Relaxed structures: K2NaOBr

In K2NaOBr, every Na atom was replaced by Rb, Ag or Cs. Each began in the structure of K2NaOBr, and the atoms and the lattice relaxed within its symmetry.

K2NaOBr (P4/mmm), relaxed in GAM (VASP):
{"group": "P4/mmm", "cell": {"a": 5.426, "c": 4.522}, "sites": [["Br", "1c", 0.5, 0.5, 0], ["K", "2e", 0, 0.5, 0.5], ["Na", "1a", 0, 0, 0], ["O", "1b", 0, 0, 0.5]]}

K2NaOBr (P4/mmm), relaxed in r2SCAN (VASP):
{"group": "P4/mmm", "cell": {"a": 5.305, "c": 4.448}, "sites": [["Br", "1c", 0.5, 0.5, 0], ["K", "2e", 0, 0.5, 0.5], ["Na", "1a", 0, 0, 0], ["O", "1b", 0, 0, 0.5]]}

K2NaOBr (P4/mmm), relaxed in LDA (SIESTA):
{"group": "P4/mmm", "cell": {"a": 5.143, "c": 4.375}, "sites": [["Br", "1c", 0.5, 0.5, 0], ["K", "2e", 0, 0.5, 0.5], ["Na", "1a", 0, 0, 0], ["O", "1b", 0, 0, 0.5]]}

K2RbOBr (P4/mmm), relaxed in PBEsol (VASP):
{"group": "P4/mmm", "cell": {"a": 5.173, "c": 5.478}, "sites": [["Br", "1c", 0.5, 0.5, 0], ["K", "2e", 0, 0.5, 0.5], ["O", "1b", 0, 0, 0.5], ["Rb", "1a", 0, 0, 0]]}

K2RbOBr (P4/mmm), relaxed in GAM (VASP):
{"group": "P4/mmm", "cell": {"a": 5.294, "c": 5.635}, "sites": [["Br", "1c", 0.5, 0.5, 0], ["K", "2e", 0, 0.5, 0.5], ["O", "1b", 0, 0, 0.5], ["Rb", "1a", 0, 0, 0]]}

K2RbOBr (P4/mmm), relaxed in r2SCAN (VASP):
{"group": "P4/mmm", "cell": {"a": 5.203, "c": 5.504}, "sites": [["Br", "1c", 0.5, 0.5, 0], ["K", "2e", 0, 0.5, 0.5], ["O", "1b", 0, 0, 0.5], ["Rb", "1a", 0, 0, 0]]}

K2RbOBr (P4/mmm), relaxed in LDA (SIESTA):
{"group": "P4/mmm", "cell": {"a": 5.046, "c": 5.354}, "sites": [["Br", "1c", 0.5, 0.5, 0], ["K", "2e", 0, 0.5, 0.5], ["O", "1b", 0, 0, 0.5], ["Rb", "1a", 0, 0, 0]]}

K2AgOBr (P4/mmm), relaxed in GAM (VASP):
{"group": "P4/mmm", "cell": {"a": 5.606, "c": 4.248}, "sites": [["Ag", "1a", 0, 0, 0], ["Br", "1c", 0.5, 0.5, 0], ["K", "2e", 0, 0.5, 0.5], ["O", "1b", 0, 0, 0.5]]}

K2AgOBr (P4/mmm), relaxed in r2SCAN (VASP):
{"group": "P4/mmm", "cell": {"a": 5.479, "c": 4.094}, "sites": [["Ag", "1a", 0, 0, 0], ["Br", "1c", 0.5, 0.5, 0], ["K", "2e", 0, 0.5, 0.5], ["O", "1b", 0, 0, 0.5]]}

K2AgOBr (P4/mmm), relaxed in LDA (SIESTA):
{"group": "P4/mmm", "cell": {"a": 5.287, "c": 4.036}, "sites": [["Ag", "1a", 0, 0, 0], ["Br", "1c", 0.5, 0.5, 0], ["K", "2e", 0, 0.5, 0.5], ["O", "1b", 0, 0, 0.5]]}

K2CsOBr (P4/mmm), unstable to distortion according to a learned potential, relaxed in GAM (VASP):
{"group": "P4/mmm", "cell": {"a": 5.345, "c": 5.999}, "sites": [["Br", "1c", 0.5, 0.5, 0], ["Cs", "1a", 0, 0, 0], ["K", "2e", 0, 0.5, 0.5], ["O", "1b", 0, 0, 0.5]]}

K2CsOBr (P4/mmm), unstable to distortion according to a learned potential, relaxed in r2SCAN (VASP):
{"group": "P4/mmm", "cell": {"a": 5.257, "c": 5.806}, "sites": [["Br", "1c", 0.5, 0.5, 0], ["Cs", "1a", 0, 0, 0], ["K", "2e", 0, 0.5, 0.5], ["O", "1b", 0, 0, 0.5]]}

K2CsOBr (P4/mmm), unstable to distortion according to a learned potential, relaxed in LDA (SIESTA):
{"group": "P4/mmm", "cell": {"a": 5.095, "c": 5.597}, "sites": [["Br", "1c", 0.5, 0.5, 0], ["Cs", "1a", 0, 0, 0], ["K", "2e", 0, 0.5, 0.5], ["O", "1b", 0, 0, 0.5]]}

K2AgOBr (P4/mmm), held on the lattice of K2NaOBr, relaxed in PBEsol (VASP):
{"group": "P4/mmm", "cell": {"a": 5.272, "c": 4.455}, "sites": [["Ag", "1a", 0, 0, 0], ["Br", "1c", 0.5, 0.5, 0], ["K", "2e", 0, 0.5, 0.5], ["O", "1b", 0, 0, 0.5]]}

K2AgOBr (P4/mmm), held on the lattice of K2NaOBr, relaxed in GAM (VASP):
{"group": "P4/mmm", "cell": {"a": 5.425, "c": 4.522}, "sites": [["Ag", "1a", 0, 0, 0], ["Br", "1c", 0.5, 0.5, 0], ["K", "2e", 0, 0.5, 0.5], ["O", "1b", 0, 0, 0.5]]}

K2AgOBr (P4/mmm), held on the lattice of K2NaOBr, relaxed in r2SCAN (VASP):
{"group": "P4/mmm", "cell": {"a": 5.305, "c": 4.448}, "sites": [["Ag", "1a", 0, 0, 0], ["Br", "1c", 0.5, 0.5, 0], ["K", "2e", 0, 0.5, 0.5], ["O", "1b", 0, 0, 0.5]]}

K2AgOBr (P4/mmm), held on the lattice of K2NaOBr, relaxed in LDA (SIESTA):
{"group": "P4/mmm", "cell": {"a": 5.143, "c": 4.375}, "sites": [["Ag", "1a", 0, 0, 0], ["Br", "1c", 0.5, 0.5, 0], ["K", "2e", 0, 0.5, 0.5], ["O", "1b", 0, 0, 0.5]]}
